Relaxed structures from a DFT study of these cases:
- MoCl5 adsorbed on a full inhibitor layer of (dimethylamino)trimethylsilane (bound by SiMe3(NMe2) + H* → SiC3H9* + C2H7N; 2.5 per nm²) on amorphous Si2N2O with 1.7 NH2, 3.4 OH and 3.4 NH per nm²
- the reaction N-H* + MoCl5 → N-MoCl4* + HCl at a full inhibitor layer of (dimethylamino)trimethylsilane (bound by SiMe3(NMe2) + H* → SiC3H9* + C2H7N; 2.5 per nm²) on amorphous Si2N2O with 1.7 NH2, 3.4 OH and 3.4 NH per nm²
- the reaction O-[C3H9Si]* + MoCl5 → O-MoCl4* + [C3H9Si]Cl at a full inhibitor layer of (dimethylamino)trimethylsilane (bound by SiMe3(NMe2) + H* → SiC3H9* + C2H7N; 2.5 per nm²) on amorphous Si2N2O with 1.7 NH2, 3.4 OH and 3.4 NH per nm²
- the reaction O-H* + MoCl5 → O-MoCl4* + HCl at a full inhibitor layer of (dimethylamino)trimethylsilane (bound by SiMe3(NMe2) + H* → SiC3H9* + C2H7N; 2.5 per nm²) on amorphous Si2N2O with 1.7 NH2, 3.4 OH and 3.4 NH per nm²
- MoCl5 adsorbed on a full inhibitor layer of (dimethylamino)trimethylsilane (bound by SiMe3(NMe2) + H* → SiC3H9* + C2H7N; 2.5 per nm²), less one molecule per cell, on amorphous Si2N2O with 1.7 NH2, 3.4 OH and 3.4 NH per nm²
- the reaction O-H* + MoCl5 → O-MoCl4* + HCl at a full inhibitor layer of (dimethylamino)trimethylsilane (bound by SiMe3(NMe2) + H* → SiC3H9* + C2H7N; 2.5 per nm²), less one molecule per cell, on amorphous Si2N2O with 1.7 NH2, 3.4 OH and 3.4 NH per nm²
- the reaction N-H* + MoCl5 → N-MoCl4* + HCl at a full inhibitor layer of (dimethylamino)trimethylsilane (bound by SiMe3(NMe2) + H* → SiC3H9* + C2H7N; 2.5 per nm²), less one molecule per cell, on amorphous Si2N2O with 1.7 NH2, 3.4 OH and 3.4 NH per nm²
- the reaction O-[C3H9Si]* + MoCl5 → O-MoCl4* + [C3H9Si]Cl at a full inhibitor layer of (dimethylamino)trimethylsilane (bound by SiMe3(NMe2) + H* → SiC3H9* + C2H7N; 2.5 per nm²), less one molecule per cell, on amorphous Si2N2O with 1.7 NH2, 3.4 OH and 3.4 NH per nm²

They can include metastable forms and reference structures, such as a clean host or a free molecule. Learned potentials proposed many of the starting structures, and made any amorphous part.

A slab (C6Cl5H40MoN38O18Si37, net moment 1.5 μB), relaxed in r2SCAN+rVV10 with the first 43 atoms held:
145
Lattice="10.922 0 0 0.0679 10.7905 0 0 0 30" pbc="T T F"
H 0.708 9.594 6
H 10.115 7.177 6.79
N 0.896 10.101 6.853
H 7.609 5.787 6.981
H 4.85 7.588 7.139
H 3.106 3.447 7.18
H 0.412 4.178 7.151
H 6.426 8.573 7.281
H 3.903 5.499 7.486
H 7.761 3.693 7.649
O 9.733 1.228 7.785
H 4.053 0.94 7.923
N 7.094 8.241 7.956
Si 10.594 10.637 7.956
N 2.712 3.195 8.079
Si 4.576 6.609 8.206
Si 7.427 6.565 8.23
Si 10.137 7.73 8.165
N 9.49 9.339 8.226
N 7.232 0.273 8.261
Si 1.631 9.395 8.302
H 3.095 9.39 8.338
N 7.762 3.069 8.437
Si 1.142 3.917 8.402
H 6.286 0.528 8.525
Si 8.35 1.501 8.583
N 0.922 7.84 8.628
Si 3.59 1.934 8.909
Si 7.85 9.495 8.861
N 6.018 6.035 9.082
N 8.939 6.819 9.06
N 0.775 10.541 9.269
N 3.588 7.161 9.469
O 0.424 2.97 9.571
N 1.164 5.246 9.554
Si 1.85 6.815 9.665
O 4.874 2.335 9.835
O 2.588 1.441 10.069
Si 8.107 3.356 10.133
N 8.503 1.684 10.305
N 9.365 4.446 10.44
Si 9.002 6.091 10.548
Si 0.161 4.258 10.594
Si 1.459 0.442 10.615
N 7.655 9.658 10.609
Si 6.164 5.465 10.734
N 6.684 3.827 10.952
Si 3.831 7.172 11.188
Si 7.757 0.545 11.26
Si 5.555 2.573 11.3
O 10.339 6.614 11.278
N 2.1 7.256 11.343
O 2.451 10.03 11.258
N 7.525 6.31 11.386
O 4.793 5.887 11.494
N 0.438 1.043 11.893
N 6.261 1.107 11.967
O 4.388 8.368 12.134
Si 1.805 8.782 12.064
N 0.134 9.112 12.074
O 4.59 3.376 12.31
N 0.43 4.019 12.318
Si 7.957 9.2 12.327
Si 10.428 7.638 12.547
N 8.801 10.717 12.521
Si 10.473 10.617 12.69
Si 0.848 2.422 12.88
Si 8.009 6.406 13.033
N 8.829 7.909 12.97
N 2.464 2.228 13.337
N 6.628 9.315 13.407
Si 5.92 0.167 13.455
Si 3.7 3.36 13.644
Si 10.754 5.07 13.708
N 0.374 6.739 13.689
N 2.306 8.681 13.711
Si 3.981 8.968 13.654
N 4.31 10.667 13.743
N 8.999 5.159 13.752
O 3.208 4.797 14.191
O 10.911 2.151 14.266
N 6.863 6.42 14.273
O 10.708 10.481 14.317
Si 3.257 1.116 14.419
O 6.624 0.966 14.699
Si 6.435 8.056 14.692
O 6.823 3.657 14.75
Si 1.37 7.676 14.766
N 4.404 2.372 14.866
N 4.767 8.186 14.937
Si 7.713 5.004 14.956
N 0.616 4.568 15.141
Si 0.335 0.889 15.24
Si 6.037 2.356 15.356
H 4.228 7.451 15.392
N 2.022 0.641 15.499
Si 2.23 5.017 15.508
H 10.777 9.105 15.458
H 0.256 3.762 15.627
N 2.349 6.701 15.78
O 0.477 8.488 15.874
O 7.366 8.394 15.99
H 2.291 10.707 16.18
H 7.329 9.294 16.327
O 10.473 1.026 16.622
N 8.249 5.054 16.558
H 2.203 6.968 16.748
O 2.699 4.183 16.798
H 8.77 5.864 16.862
N 6.271 2.414 17.044
H 7.61 4.743 17.277
H 7.23 2.354 17.361
H 5.706 1.822 17.637
H 9.14 9.259 17.627
H 8.003 10.622 17.8
H 4.629 6.336 17.909
Cl 4.676 10.02 17.922
H 5.421 4.749 18.004
Si 10.258 0.548 18.193
H 1.13 9.583 18.216
C 8.901 10.15 18.212
Si 3.045 4.474 18.392
H 3.629 2.091 18.549
C 4.662 5.392 18.459
H 1.755 0.35 18.7
H 1.503 6.436 18.748
H 9.054 2.645 18.755
C 0.947 10.494 18.792
H 0.672 4.889 18.896
C 1.604 5.415 19.122
C 9.893 2.085 19.174
C 3.187 2.821 19.231
H 10.757 2.754 19.18
H 8.661 9.833 19.229
H 2.212 2.44 19.541
H 4.966 5.614 19.484
H 0.859 10.206 19.842
Cl 6.307 0.877 20.141
H 3.821 2.876 20.119
H 9.647 1.846 20.211
H 1.692 5.485 20.209
Cl 3.357 8.137 20.163
Mo 4.914 9.848 20.165
Cl 6.532 8.465 20.814
Cl 3.578 0.157 21.649

A slab (C6H40N38O18Si37), relaxed in r2SCAN+rVV10 with the first 43 atoms held:
139
Lattice="10.922 0 0 0.0679 10.7905 0 0 0 27.5" pbc="T T F"
H 0.708 9.594 6
H 10.115 7.177 6.79
N 0.896 10.101 6.853
H 7.609 5.787 6.981
H 4.85 7.588 7.139
H 3.106 3.447 7.18
H 0.412 4.178 7.151
H 6.426 8.573 7.28
H 3.903 5.499 7.486
H 7.761 3.693 7.649
O 9.733 1.228 7.785
H 4.053 0.94 7.923
N 7.094 8.241 7.956
Si 10.594 10.637 7.956
N 2.712 3.195 8.079
Si 4.576 6.609 8.206
Si 7.427 6.565 8.23
Si 10.137 7.73 8.165
N 9.49 9.339 8.226
N 7.232 0.273 8.261
Si 1.631 9.395 8.302
H 3.095 9.39 8.338
N 7.762 3.069 8.437
Si 1.142 3.917 8.402
H 6.286 0.528 8.525
Si 8.35 1.501 8.583
N 0.922 7.84 8.628
Si 3.59 1.934 8.909
Si 7.85 9.495 8.861
N 6.018 6.035 9.082
N 8.939 6.819 9.06
N 0.775 10.541 9.269
N 3.588 7.161 9.469
O 0.424 2.97 9.571
N 1.164 5.246 9.554
Si 1.85 6.815 9.665
O 4.874 2.335 9.835
O 2.588 1.441 10.069
Si 8.107 3.356 10.133
N 8.503 1.684 10.305
N 9.365 4.446 10.44
Si 9.002 6.091 10.548
Si 0.161 4.258 10.594
Si 1.456 0.443 10.609
N 7.653 9.659 10.609
Si 6.163 5.465 10.73
N 6.686 3.828 10.954
Si 3.832 7.171 11.184
Si 7.764 0.539 11.257
Si 5.56 2.572 11.294
O 10.337 6.608 11.288
N 2.1 7.255 11.346
O 2.45 10.035 11.262
N 7.526 6.307 11.39
O 4.796 5.889 11.497
N 0.436 1.042 11.897
N 6.266 1.114 11.971
O 4.388 8.368 12.132
Si 1.805 8.783 12.059
N 0.133 9.111 12.075
O 4.588 3.377 12.298
N 0.423 4.019 12.326
Si 7.959 9.206 12.314
Si 10.424 7.641 12.548
N 8.795 10.725 12.536
Si 10.463 10.616 12.686
Si 0.841 2.42 12.881
Si 8.009 6.41 13.033
N 8.826 7.914 12.974
N 2.459 2.238 13.335
Si 5.925 0.172 13.446
N 6.625 9.32 13.399
Si 3.698 3.367 13.626
Si 3.987 8.972 13.646
Si 10.758 5.075 13.712
N 0.37 6.745 13.696
N 2.309 8.685 13.709
N 4.313 10.671 13.735
N 9.001 5.165 13.769
O 3.219 4.811 14.17
O 10.921 2.147 14.286
N 6.86 6.426 14.276
O 10.711 10.472 14.317
Si 3.26 1.12 14.4
O 6.615 0.966 14.713
Si 6.437 8.07 14.677
N 4.401 2.379 14.85
O 6.826 3.67 14.79
Si 1.374 7.683 14.759
N 4.77 8.198 14.939
Si 7.713 5.023 14.965
N 0.63 4.573 15.149
Si 0.346 0.869 15.237
Si 6.026 2.362 15.35
H 4.236 7.454 15.382
N 2.035 0.631 15.492
Si 2.25 5.03 15.487
H 10.778 9.098 15.467
H 0.316 3.714 15.57
N 2.353 6.709 15.777
O 0.491 8.493 15.882
O 7.374 8.434 15.97
H 2.297 10.634 16.102
H 7.402 9.371 16.188
O 10.504 0.979 16.638
N 8.238 5.094 16.577
H 2.164 6.951 16.743
O 2.771 4.205 16.767
H 8.775 5.909 16.844
N 6.218 2.411 17.054
H 7.551 4.882 17.289
H 7.171 2.448 17.39
H 7.774 0.188 17.524
H 5.703 1.734 17.599
H 8.703 9.455 17.827
Si 10.118 0.599 18.193
C 8.562 10.479 18.179
H 4.554 6.189 18.346
H 0.663 9.382 18.295
Si 2.923 4.321 18.402
H 5.347 4.605 18.394
H 2.223 1.977 18.458
H 9.353 2.924 18.558
H 0.525 4.948 18.61
C 4.518 5.193 18.796
H 3.914 2.119 18.928
H 1.555 6.354 18.878
C 0.57 10.277 18.916
C 2.927 2.572 19.043
H 1.549 10.756 18.98
C 9.961 2.208 19.119
C 1.46 5.281 19.068
H 8.124 10.426 19.179
H 10.936 2.67 19.28
H 4.664 5.306 19.873
H 0.289 9.961 19.924
H 9.5 2.06 20.098
H 2.648 2.502 20.097
H 1.364 5.157 20.149

A slab (C6H40N38O18Si37), relaxed in r2SCAN+rVV10 with the first 43 atoms held:
139
Lattice="10.922 0 0 0.0679 10.7905 0 0 0 27.5" pbc="T T F"
H 0.708 9.594 6
H 10.115 7.177 6.79
N 0.896 10.101 6.853
H 7.609 5.787 6.981
H 4.85 7.588 7.139
H 3.106 3.447 7.18
H 0.412 4.178 7.151
H 6.426 8.573 7.28
H 3.903 5.499 7.486
H 7.761 3.693 7.649
O 9.733 1.228 7.785
H 4.053 0.94 7.923
N 7.094 8.241 7.956
Si 10.594 10.637 7.956
N 2.712 3.195 8.079
Si 4.576 6.609 8.206
Si 7.427 6.565 8.23
Si 10.137 7.73 8.165
N 9.49 9.339 8.226
N 7.232 0.273 8.261
Si 1.631 9.395 8.302
H 3.095 9.39 8.338
N 7.762 3.069 8.437
Si 1.142 3.917 8.402
H 6.286 0.528 8.525
Si 8.35 1.501 8.583
N 0.922 7.84 8.628
Si 3.59 1.934 8.909
Si 7.85 9.495 8.861
N 6.018 6.035 9.082
N 8.939 6.819 9.06
N 0.775 10.541 9.269
N 3.588 7.161 9.469
O 0.424 2.97 9.571
N 1.164 5.246 9.554
Si 1.85 6.815 9.665
O 4.874 2.335 9.835
O 2.588 1.441 10.069
Si 8.107 3.356 10.133
N 8.503 1.684 10.305
N 9.365 4.446 10.44
Si 9.002 6.091 10.548
Si 0.161 4.258 10.594
Si 1.46 0.44 10.608
N 7.649 9.661 10.608
Si 6.164 5.467 10.73
N 6.686 3.829 10.953
Si 3.833 7.17 11.184
Si 7.763 0.541 11.257
Si 5.557 2.577 11.296
O 10.341 6.605 11.284
N 2.102 7.251 11.347
O 2.455 10.031 11.261
N 7.523 6.311 11.393
O 4.796 5.888 11.497
N 0.444 1.041 11.894
N 6.267 1.118 11.976
O 4.389 8.365 12.136
Si 1.809 8.78 12.059
N 0.138 9.107 12.065
O 4.587 3.387 12.299
N 0.425 4.015 12.324
Si 7.962 9.205 12.309
Si 10.427 7.639 12.542
N 8.8 10.724 12.53
Si 10.468 10.612 12.676
Si 0.85 2.417 12.879
Si 8.011 6.411 13.036
N 8.83 7.914 12.968
N 2.468 2.24 13.342
Si 5.924 0.168 13.443
N 6.629 9.32 13.394
Si 3.71 3.366 13.638
N 8.985 5.148 13.748
Si 10.743 5.07 13.705
N 0.363 6.739 13.696
N 2.31 8.676 13.711
Si 3.988 8.965 13.652
N 4.314 10.665 13.736
O 3.217 4.796 14.211
O 10.928 2.136 14.28
N 6.886 6.451 14.308
O 10.723 10.458 14.301
Si 3.27 1.119 14.405
O 6.627 0.937 14.719
Si 6.452 8.098 14.692
N 4.428 2.372 14.845
O 6.806 3.683 14.813
Si 1.367 7.677 14.76
N 4.779 8.199 14.948
Si 7.703 5.035 14.976
N 0.604 4.564 15.146
Si 0.351 0.854 15.226
Si 6.062 2.334 15.358
H 4.258 7.442 15.384
N 2.04 0.625 15.488
H 0.311 3.684 15.539
Si 2.218 5.02 15.507
H 10.772 9.095 15.469
N 2.334 6.7 15.787
O 0.487 8.491 15.882
O 7.396 8.51 15.969
H 7.535 9.457 16.07
H 2.305 10.631 16.1
O 10.48 0.942 16.611
N 8.117 5.174 16.61
H 2.122 6.948 16.747
O 2.668 4.203 16.825
H 8.643 5.982 16.912
N 6.408 2.237 17.03
H 8.389 4.34 17.11
H 6.175 1.379 17.508
H 5.539 5.12 17.47
H 6.175 3.026 17.616
H 4.593 6.546 17.835
H 9.158 9.312 17.927
Si 10.411 0.59 18.221
C 4.819 5.533 18.181
H 1.25 9.6 18.209
H 8.11 10.72 18.159
Si 3.255 4.531 18.332
H 1.947 0.378 18.523
H 3.971 2.177 18.468
C 9.035 10.242 18.489
C 1.143 10.549 18.74
H 9.185 2.632 18.838
H 10.927 2.933 18.784
H 1.864 6.535 18.913
C 10.163 2.216 19.095
H 5.33 5.63 19.143
C 3.52 2.887 19.165
H 1.009 5.035 19.275
C 1.989 5.517 19.292
H 2.567 2.467 19.496
H 8.918 9.98 19.543
H 1.142 10.337 19.812
H 4.166 2.971 20.042
H 10.212 2.119 20.182
H 2.293 5.603 20.34

A slab (C6Cl5H40MoN38O18Si37, net moment 1 μB), relaxed in r2SCAN+rVV10 with the first 43 atoms held:
145
Lattice="10.922 0 0 0.0679 10.7905 0 0 0 30" pbc="T T F"
H 0.708 9.594 6
H 10.115 7.177 6.79
N 0.896 10.101 6.853
H 7.609 5.787 6.981
H 4.85 7.588 7.139
H 3.106 3.447 7.18
H 0.412 4.178 7.151
H 6.426 8.573 7.281
H 3.903 5.499 7.486
H 7.761 3.693 7.649
O 9.733 1.228 7.785
H 4.053 0.94 7.923
N 7.094 8.241 7.956
Si 10.594 10.637 7.956
N 2.712 3.195 8.079
Si 4.576 6.609 8.206
Si 7.427 6.565 8.23
Si 10.137 7.73 8.165
N 9.49 9.339 8.226
N 7.232 0.273 8.261
Si 1.631 9.395 8.302
H 3.095 9.39 8.338
N 7.762 3.069 8.437
Si 1.142 3.917 8.402
H 6.286 0.528 8.525
Si 8.35 1.501 8.583
N 0.922 7.84 8.628
Si 3.59 1.934 8.909
Si 7.85 9.495 8.861
N 6.018 6.035 9.082
N 8.939 6.819 9.06
N 0.775 10.541 9.269
N 3.588 7.161 9.469
O 0.424 2.97 9.571
N 1.164 5.246 9.554
Si 1.85 6.815 9.665
O 4.874 2.335 9.835
O 2.588 1.441 10.069
Si 8.107 3.356 10.133
N 8.503 1.684 10.305
N 9.365 4.446 10.44
Si 9.002 6.091 10.548
Si 0.161 4.258 10.594
Si 1.45 0.448 10.611
N 7.649 9.66 10.631
Si 6.155 5.463 10.724
N 6.686 3.828 10.958
Si 3.832 7.188 11.187
Si 7.761 0.544 11.27
Si 5.551 2.572 11.305
O 10.331 6.626 11.285
N 2.098 7.273 11.343
O 2.442 10.043 11.271
N 7.52 6.322 11.356
O 4.798 5.906 11.498
N 0.422 1.047 11.894
N 6.265 1.111 12
O 4.398 8.381 12.142
Si 1.793 8.795 12.07
N 0.123 9.132 12.117
O 4.582 3.407 12.289
N 0.436 4.027 12.313
Si 7.963 9.215 12.352
Si 10.428 7.647 12.555
N 8.784 10.737 12.561
Si 10.456 10.642 12.727
Si 0.854 2.425 12.861
Si 8.016 6.417 12.975
N 8.829 7.911 12.988
N 2.471 2.225 13.292
Si 5.934 0.169 13.498
N 6.669 9.298 13.515
Si 3.683 3.379 13.617
Si 10.761 5.075 13.687
N 8.988 5.153 13.702
N 0.369 6.738 13.688
N 2.294 8.691 13.714
Si 3.961 8.983 13.652
N 4.322 10.668 13.748
O 3.159 4.79 14.195
N 6.822 6.38 14.167
O 10.934 2.191 14.262
Si 3.265 1.13 14.391
O 10.681 10.552 14.369
Si 6.362 7.968 14.676
O 6.606 0.981 14.75
N 4.399 2.395 14.823
O 6.796 3.662 14.765
Si 7.668 5.001 14.84
Si 1.352 7.687 14.775
N 4.727 8.175 14.934
N 0.56 4.595 15.162
Si 0.367 0.953 15.27
Si 6.002 2.361 15.382
H 4.172 7.47 15.417
H 10.829 9.208 15.383
N 2.044 0.659 15.472
H 0.3 3.686 15.513
Si 2.2 5.023 15.528
N 2.301 6.698 15.78
O 0.435 8.523 15.83
O 7.136 7.9 16.205
H 2.343 10.785 16.205
H 7.962 0.262 16.314
N 8.257 5.25 16.488
H 9.264 5.434 16.505
H 8.881 9.547 16.601
O 10.63 1.223 16.699
H 2.345 7.024 16.739
O 2.67 4.172 16.805
H 8.099 4.409 17.046
Cl 5.253 5.794 17.025
N 6.305 2.372 17.052
C 8.47 10.43 17.092
H 6.373 1.501 17.557
H 5.869 3.088 17.619
Mo 7.253 6.869 17.715
H 7.684 10.091 17.767
H 10.732 3.772 17.928
Si 9.749 0.556 17.956
Cl 3.09 9.109 18.071
H 1.988 1.534 18.155
H 0.304 5.456 18.162
H 4.33 8.765 18.307
Si 2.24 3.969 18.4
Cl 9.353 7.481 18.383
H 0.408 9.441 18.373
H 8.55 2.677 18.533
C 0.44 4.434 18.525
H 3.633 1.953 18.617
C 2.58 2.189 18.794
C 10.934 10.267 18.966
C 9.081 1.888 19.064
Cl 6.22 8.359 19.173
H 3.113 6.134 19.278
H 0.78 0.04 19.382
Cl 7.282 5.186 19.353
C 3.21 5.077 19.536
H 0.074 4.411 19.553
H 4.275 4.839 19.557
H 8.361 1.424 19.747
H 9.858 2.344 19.678
H 2.356 1.952 19.837
H 10.378 9.833 19.8
H 2.82 4.952 20.551

A slab (C6Cl4H39MoN38O18Si37, net moment 1 μB), relaxed in r2SCAN+rVV10 with the first 43 atoms held:
143
Lattice="10.922 0 0 0.0679 10.7905 0 0 0 30" pbc="T T F"
H 0.708 9.594 6
H 10.115 7.177 6.79
N 0.896 10.101 6.853
H 7.609 5.787 6.981
H 4.85 7.588 7.139
H 3.106 3.447 7.18
H 0.412 4.178 7.151
H 6.426 8.573 7.281
H 3.903 5.499 7.486
H 7.761 3.693 7.649
O 9.733 1.228 7.785
H 4.053 0.94 7.923
N 7.094 8.241 7.956
Si 10.594 10.637 7.956
N 2.712 3.195 8.079
Si 4.576 6.609 8.206
Si 7.427 6.565 8.23
Si 10.137 7.73 8.165
N 9.49 9.339 8.226
N 7.232 0.273 8.261
Si 1.631 9.395 8.302
H 3.095 9.39 8.338
N 7.762 3.069 8.437
Si 1.142 3.917 8.402
H 6.286 0.528 8.525
Si 8.35 1.501 8.583
N 0.922 7.84 8.628
Si 3.59 1.934 8.909
Si 7.85 9.495 8.861
N 6.018 6.035 9.082
N 8.939 6.819 9.06
N 0.775 10.541 9.269
N 3.588 7.161 9.469
O 0.424 2.97 9.571
N 1.164 5.246 9.554
Si 1.85 6.815 9.665
O 4.874 2.335 9.835
O 2.588 1.441 10.069
Si 8.107 3.356 10.133
N 8.503 1.684 10.305
N 9.365 4.446 10.44
Si 9.002 6.091 10.548
Si 0.161 4.258 10.594
Si 1.45 0.448 10.611
N 7.648 9.66 10.631
Si 6.156 5.463 10.724
N 6.685 3.828 10.958
Si 3.833 7.189 11.186
Si 7.761 0.544 11.27
Si 5.552 2.572 11.307
O 10.333 6.627 11.28
N 2.099 7.274 11.343
O 2.443 10.042 11.269
N 7.52 6.321 11.356
O 4.798 5.907 11.498
N 0.428 1.048 11.898
N 6.267 1.112 12.003
O 4.399 8.383 12.139
Si 1.793 8.796 12.067
N 0.123 9.133 12.114
O 4.584 3.409 12.292
N 0.437 4.027 12.312
Si 7.961 9.214 12.352
Si 10.426 7.648 12.55
N 8.786 10.736 12.56
Si 10.457 10.643 12.726
Si 0.861 2.427 12.864
Si 8.014 6.414 12.977
N 8.828 7.91 12.983
N 2.477 2.232 13.305
Si 5.94 0.169 13.504
N 6.668 9.296 13.516
Si 3.694 3.382 13.626
Si 3.963 8.985 13.649
Si 10.756 5.077 13.683
N 8.988 5.155 13.705
N 0.37 6.739 13.681
N 2.295 8.692 13.711
N 4.326 10.67 13.749
O 3.166 4.795 14.204
N 6.822 6.381 14.169
O 0.017 2.193 14.264
Si 3.276 1.134 14.396
O 10.684 10.552 14.368
Si 6.359 7.967 14.684
O 6.618 0.974 14.757
N 4.415 2.396 14.829
O 6.824 3.658 14.791
Si 1.351 7.687 14.764
Si 7.676 5.012 14.861
N 4.721 8.176 14.934
N 0.559 4.6 15.156
Si 0.369 0.955 15.268
Si 6.021 2.357 15.397
H 4.168 7.466 15.413
H 10.823 9.202 15.387
N 2.05 0.657 15.474
H 0.291 3.699 15.52
Si 2.195 5.025 15.525
N 2.3 6.705 15.784
O 0.435 8.517 15.827
O 7.106 7.906 16.216
H 2.328 10.767 16.195
H 7.984 0.257 16.422
N 8.27 5.302 16.498
H 9.26 5.556 16.503
H 8.871 9.511 16.63
O 10.633 1.219 16.698
O 2.635 4.176 16.812
H 2.259 6.993 16.755
Cl 5.239 5.704 16.928
N 6.325 2.34 17.064
H 8.177 4.464 17.074
C 8.511 10.392 17.162
H 6.361 1.465 17.565
H 5.949 3.08 17.642
Mo 7.136 6.874 17.733
H 10.696 3.783 17.923
H 7.746 10.057 17.865
Si 9.846 0.481 17.978
H 0.224 5.484 18.131
H 2.036 1.608 18.199
H 0.58 9.381 18.184
Si 2.197 4.041 18.411
C 0.385 4.471 18.511
Cl 9.178 7.526 18.557
H 8.637 2.543 18.693
H 3.639 2.084 18.761
C 0.215 10.171 18.845
C 2.569 2.283 18.87
Cl 5.916 8.29 19.057
C 9.23 1.763 19.172
H 3.051 6.26 19.171
H 1.067 10.748 19.209
Cl 7.179 5.135 19.33
H 10.934 4.457 19.537
H 4.208 4.99 19.54
C 3.143 5.22 19.494
H 10.036 2.235 19.734
H 10.674 9.692 19.71
H 8.578 1.262 19.895
H 2.286 2.051 19.9
H 2.742 5.159 20.51

A slab (C6H40N38O18Si37), relaxed in r2SCAN+rVV10 with the first 43 atoms held:
139
Lattice="10.922 0 0 0.0679 10.7905 0 0 0 27.5" pbc="T T F"
H 0.708 9.594 6
H 10.115 7.177 6.79
N 0.896 10.101 6.853
H 7.609 5.787 6.981
H 4.85 7.588 7.139
H 3.106 3.447 7.18
H 0.412 4.178 7.151
H 6.426 8.573 7.28
H 3.903 5.499 7.486
H 7.761 3.693 7.649
O 9.733 1.228 7.785
H 4.053 0.94 7.923
N 7.094 8.241 7.956
Si 10.594 10.637 7.956
N 2.712 3.195 8.079
Si 4.576 6.609 8.206
Si 7.427 6.565 8.23
Si 10.137 7.73 8.165
N 9.49 9.339 8.226
N 7.232 0.273 8.261
Si 1.631 9.395 8.302
H 3.095 9.39 8.338
N 7.762 3.069 8.437
Si 1.142 3.917 8.402
H 6.286 0.528 8.525
Si 8.35 1.501 8.583
N 0.922 7.84 8.628
Si 3.59 1.934 8.909
Si 7.85 9.495 8.861
N 6.018 6.035 9.082
N 8.939 6.819 9.06
N 0.775 10.541 9.269
N 3.588 7.161 9.469
O 0.424 2.97 9.571
N 1.164 5.246 9.554
Si 1.85 6.815 9.665
O 4.874 2.335 9.835
O 2.588 1.441 10.069
Si 8.107 3.356 10.133
N 8.503 1.684 10.305
N 9.365 4.446 10.44
Si 9.002 6.091 10.548
Si 0.161 4.258 10.594
Si 1.46 0.44 10.608
N 7.651 9.655 10.607
Si 6.164 5.466 10.73
N 6.684 3.828 10.954
Si 7.762 0.536 11.249
Si 3.834 7.172 11.185
Si 5.557 2.572 11.298
O 10.341 6.604 11.282
N 2.104 7.253 11.347
O 2.457 10.034 11.263
N 7.523 6.31 11.393
O 4.795 5.887 11.498
N 0.446 1.042 11.895
N 6.259 1.104 11.955
O 4.389 8.369 12.135
Si 1.811 8.782 12.059
N 0.139 9.108 12.06
O 4.6 3.37 12.327
N 0.431 4.013 12.322
Si 7.963 9.204 12.311
Si 10.429 7.641 12.538
N 8.799 10.725 12.525
Si 10.467 10.613 12.672
Si 0.853 2.415 12.886
Si 8.007 6.414 13.036
N 8.833 7.914 12.968
Si 5.931 0.171 13.436
N 2.469 2.233 13.359
N 6.632 9.319 13.399
Si 3.708 3.362 13.658
N 8.992 5.149 13.74
Si 10.748 5.07 13.693
N 0.368 6.739 13.688
N 2.312 8.679 13.712
Si 3.991 8.97 13.653
N 4.322 10.672 13.753
O 3.214 4.792 14.23
O 10.922 2.134 14.282
N 6.891 6.443 14.31
O 10.725 10.453 14.296
Si 3.266 1.115 14.431
O 6.66 0.986 14.661
Si 6.451 8.087 14.697
O 6.778 3.702 14.845
Si 1.369 7.677 14.757
N 4.407 2.381 14.894
N 4.777 8.19 14.941
Si 7.735 5.015 14.969
N 0.594 4.566 15.138
Si 0.341 0.85 15.226
Si 6.044 2.326 15.365
H 4.25 7.438 15.379
N 2.028 0.62 15.504
Si 2.199 5.017 15.514
H 10.758 9.081 15.472
H 0.245 3.736 15.592
N 2.331 6.698 15.792
O 0.48 8.482 15.878
O 7.374 8.492 15.992
H 2.291 10.631 16.122
H 7.373 9.431 16.203
N 8.366 5.061 16.54
O 10.452 0.918 16.606
H 2.102 6.945 16.749
O 2.607 4.201 16.847
H 8.968 5.835 16.785
N 6.282 2.074 17.041
H 5.468 4.906 17.06
H 7.224 1.837 17.319
H 7.778 4.8 17.315
H 5.877 2.709 17.71
H 4.82 6.392 17.73
C 4.983 5.331 17.942
H 9.121 9.407 18.075
Si 10.45 0.638 18.231
H 1.207 9.576 18.195
H 8.028 0.031 18.328
Si 3.361 4.465 18.286
H 3.899 2.045 18.37
H 1.982 0.32 18.488
C 9.044 10.357 18.612
H 0.246 2.939 18.701
C 1.154 10.533 18.723
H 9.414 2.826 18.759
H 5.679 5.272 18.784
C 10.338 2.313 19.041
H 2.19 6.562 18.994
C 3.578 2.799 19.091
C 2.291 5.542 19.375
H 2.628 2.466 19.516
H 1.288 5.121 19.477
H 8.987 10.131 19.68
H 1.163 10.326 19.797
H 4.307 2.827 19.906
H 10.379 2.255 20.131
H 2.722 5.617 20.377
